Relaxed structures from a DFT study of the CsCl-type RhAl(110) / 8 N atoms per nm² / CsCl-type RhAl(110) junction

They can include metastable forms and reference structures, such as a clean host or a free molecule. Learned potentials proposed many of the starting structures, and made any amorphous part.

One of the parted halves (Al24Rh25), relaxed in r2SCAN with the first 20 atoms held:
49
Lattice="7.296 0 0 2.432 8.5984 0 0 0 33" pbc="T T F"
Al 2.43 0.848 23.938
Rh 4.862 1.708 23.938
Al 7.294 2.568 23.938
Rh 2.43 3.428 23.938
Al 4.862 4.288 23.938
Rh 7.294 5.148 23.938
Al 2.43 6.007 23.938
Rh 4.862 6.867 23.938
Al 7.294 7.727 23.938
Rh 2.43 8.587 23.938
Al 6.078 0.848 26.044
Rh 1.214 1.708 26.044
Al 3.646 2.568 26.044
Rh 6.078 3.428 26.044
Al 1.214 4.288 26.044
Rh 3.646 5.148 26.044
Al 6.078 6.007 26.044
Rh 8.51 6.867 26.044
Al 3.646 7.727 26.044
Rh 6.078 8.587 26.044
Al 6.083 0.826 17.634
Al 3.649 2.61 17.628
Al 1.211 4.246 17.628
Al 6.073 6.031 17.634
Rh 3.687 0.054 17.732
Rh 1.235 1.753 17.74
Rh 6.078 3.428 17.711
Rh 3.625 5.102 17.74
Rh 8.469 6.802 17.732
Al 2.41 0.822 19.701
Al 7.293 2.557 19.714
Al 4.864 4.3 19.714
Al 2.451 6.034 19.701
Rh 4.868 6.873 19.746
Al 7.294 7.727 19.706
Rh 9.721 8.581 19.746
Rh 4.854 1.727 19.785
Rh 2.431 3.428 19.803
Rh 7.302 5.13 19.785
Al 6.094 0.835 21.814
Al 3.648 2.567 21.847
Rh 6.079 3.428 21.849
Al 1.213 4.289 21.848
Al 6.063 6.021 21.814
Al 3.646 7.727 21.818
Rh 1.218 1.708 21.852
Rh 3.643 5.148 21.852
Rh 8.507 6.861 21.851
Rh 6.082 8.593 21.851
